Relaxed structures: Fm-3m Pt(110) on Aea2 Si2CN4(100)

6 cells of Pt(110) on 2 of Si2CN4(100), with [1-1-2] along [001]; the film is strained by +2.2% and +0.3% in the plane and −1.2% along its normal. The learned potential PET-MAD placed the film on the substrate, for up to three pairs of terminations. DFT then relaxed up to 6 Å on each side of the interface, with the rest of the substrate held and the rest of the film rigid, and the same atoms of each slab alone.

The interface (C14N56Pt54Si28), relaxed in r2SCAN+rVV10:
152
Lattice="4.8351 0 0 0 13.9368 0 0 0 43.2" pbc="T T F"
N 4.102 2.68 6.596
N 1.685 9.649 6.596
N 1.886 0.836 7.022
N 4.304 7.804 7.022
Si 2.612 2.332 7.09
N 4.683 5.425 7.083
C 4.548 6.603 7.053
Si 0.195 9.3 7.09
N 2.265 12.393 7.083
C 2.13 13.571 7.053
Si 4.814 3.79 7.612
Si 2.396 10.758 7.612
N 1.663 3.497 7.889
N 4.08 10.465 7.889
N 4.098 3.741 9.228
N 1.68 10.709 9.228
Si 2.419 4.102 9.347
Si 0.001 11.07 9.347
N 2.147 5.763 9.53
N 4.565 12.732 9.53
C 2.201 6.93 9.829
C 4.618 13.898 9.829
N 4.607 1.131 10.116
N 2.189 8.1 10.116
Si 0.004 2.788 10.456
Si 2.422 9.756 10.456
N 1.672 3.189 10.615
N 4.089 10.158 10.615
N 4.098 3.167 11.966
N 1.681 10.136 11.966
Si 2.423 2.816 12.12
Si 0.005 9.784 12.12
N 2.144 1.196 12.505
N 4.561 8.164 12.505
C 2.175 0 12.646
C 4.593 6.968 12.646
N 4.561 5.772 12.787
N 2.144 12.741 12.787
Si 0.005 4.153 13.172
Si 2.423 11.121 13.172
N 1.681 3.801 13.326
N 4.098 10.769 13.326
N 4.098 3.801 14.69
N 1.681 10.769 14.69
Si 2.423 4.153 14.844
Si 0.005 11.121 14.844
N 2.144 5.772 15.228
N 4.561 12.741 15.228
C 4.593 0 15.37
C 2.175 6.968 15.37
N 4.561 1.196 15.511
N 2.144 8.164 15.511
Si 0.005 2.816 15.895
Si 2.423 9.784 15.895
N 1.681 3.167 16.05
N 4.098 10.136 16.05
N 4.098 3.167 17.413
N 1.681 10.136 17.413
Si 2.423 2.816 17.567
Si 0.005 9.784 17.567
N 2.144 1.196 17.952
N 4.561 8.164 17.952
C 2.175 0 18.093
C 4.593 6.968 18.093
N 4.561 5.772 18.234
N 2.144 12.741 18.234
Si 0.005 4.153 18.619
Si 2.423 11.121 18.619
N 1.681 3.801 18.773
N 4.098 10.769 18.773
N 4.111 3.772 20.128
N 1.654 10.771 20.127
Si 2.444 4.175 20.275
Si 4.823 11.18 20.286
N 2.201 5.82 20.622
N 4.592 12.844 20.598
C 4.6 0.062 20.944
C 2.196 6.998 20.874
N 2.134 8.175 21.143
N 4.557 1.218 21.308
Si 0.026 2.893 21.418
Si 2.379 9.84 21.386
N 1.722 3.183 21.495
N 4.054 10.231 21.517
N 4.122 3.531 22.859
N 4.798 6.307 22.911
N 1.606 10.338 22.854
Si 2.487 3.086 23.049
Si 4.748 10.152 23.108
C 4.563 7.426 23.286
N 1.875 13.04 23.382
C 2.168 0.258 23.519
N 2.436 1.452 23.723
N 4.259 8.548 23.736
Si 0.099 4.77 23.801
N 4.047 11.428 24.003
Si 2.34 11.453 23.984
N 1.671 4.15 24.052
Pt 4.637 12.44 25.721
Pt 2.907 1.214 25.833
Pt 3.215 8.092 25.755
Pt 4.541 5.655 25.893
Pt 1.577 10.409 25.887
Pt 1.351 3.481 25.952
Pt 0.502 1.003 26.968
Pt 0.748 8.055 27.016
Pt 2.188 5.772 27.113
Pt 2.276 12.717 27.059
Pt 3.785 3.426 27.195
Pt 3.932 10.314 27.19
Pt 3.008 1.045 28.442
Pt 3.088 8.031 28.462
Pt 4.679 12.675 28.468
Pt 1.401 3.35 28.56
Pt 4.662 5.706 28.582
Pt 1.469 10.37 28.596
Pt 0.618 1.031 29.839
Pt 3.838 3.341 29.91
Pt 2.251 5.716 29.887
Pt 0.636 8.025 29.851
Pt 3.865 10.355 29.912
Pt 2.255 12.696 29.865
Pt 3.046 1.058 31.27
Pt 1.434 3.381 31.27
Pt 4.657 5.704 31.27
Pt 3.046 8.027 31.27
Pt 1.434 10.349 31.27
Pt 4.657 12.672 31.27
Pt 0.63 1.056 32.614
Pt 3.853 3.379 32.614
Pt 2.241 5.702 32.614
Pt 0.63 8.025 32.614
Pt 3.853 10.347 32.614
Pt 2.241 12.67 32.614
Pt 3.049 1.055 33.971
Pt 1.438 3.378 33.971
Pt 4.661 5.701 33.971
Pt 3.049 8.024 33.971
Pt 1.438 10.347 33.971
Pt 4.661 12.669 33.971
Pt 0.636 1.058 35.474
Pt 3.86 3.381 35.474
Pt 2.248 5.704 35.474
Pt 0.636 8.026 35.474
Pt 3.86 10.349 35.474
Pt 2.248 12.672 35.474
Pt 3.056 1.057 36.609
Pt 1.445 3.38 36.609
Pt 4.668 5.702 36.609
Pt 3.056 8.025 36.609
Pt 1.445 10.348 36.609
Pt 4.668 12.671 36.609

The strained slab of Fm-3m Pt(110) alone (Pt54), relaxed in r2SCAN+rVV10:
54
Lattice="4.8351 0 0 0 13.9368 0 0 0 24" pbc="T T F"
Pt 3.055 1.063 6.686
Pt 1.443 3.385 6.686
Pt 4.667 5.708 6.686
Pt 3.056 8.031 6.686
Pt 1.444 10.353 6.686
Pt 4.668 12.676 6.686
Pt 0.637 1.061 7.784
Pt 3.86 3.384 7.784
Pt 2.249 5.706 7.784
Pt 0.638 8.029 7.784
Pt 3.861 10.351 7.784
Pt 2.25 12.675 7.784
Pt 3.054 1.054 9.329
Pt 1.442 3.376 9.329
Pt 4.666 5.699 9.329
Pt 3.054 8.022 9.329
Pt 1.443 10.345 9.329
Pt 4.666 12.668 9.329
Pt 0.636 1.052 10.61
Pt 3.86 3.374 10.61
Pt 2.248 5.697 10.61
Pt 0.636 8.02 10.61
Pt 3.86 10.343 10.61
Pt 2.248 12.666 10.61
Pt 3.054 1.05 12.008
Pt 1.442 3.373 12.008
Pt 4.665 5.696 12.008
Pt 3.054 8.019 12.008
Pt 1.442 10.341 12.008
Pt 4.665 12.664 12.008
Pt 0.637 1.048 13.352
Pt 3.861 3.371 13.352
Pt 2.249 5.694 13.352
Pt 0.637 8.017 13.352
Pt 3.861 10.34 13.352
Pt 2.249 12.662 13.352
Pt 3.057 1.048 14.709
Pt 1.445 3.37 14.709
Pt 4.669 5.693 14.709
Pt 3.057 8.016 14.709
Pt 1.445 10.339 14.709
Pt 4.669 12.662 14.709
Pt 0.644 1.05 16.212
Pt 3.868 3.373 16.212
Pt 2.256 5.696 16.212
Pt 0.644 8.019 16.212
Pt 3.868 10.341 16.212
Pt 2.256 12.664 16.212
Pt 3.064 1.049 17.348
Pt 1.452 3.372 17.348
Pt 4.676 5.695 17.348
Pt 3.064 8.017 17.348
Pt 1.452 10.34 17.348
Pt 4.676 12.663 17.348
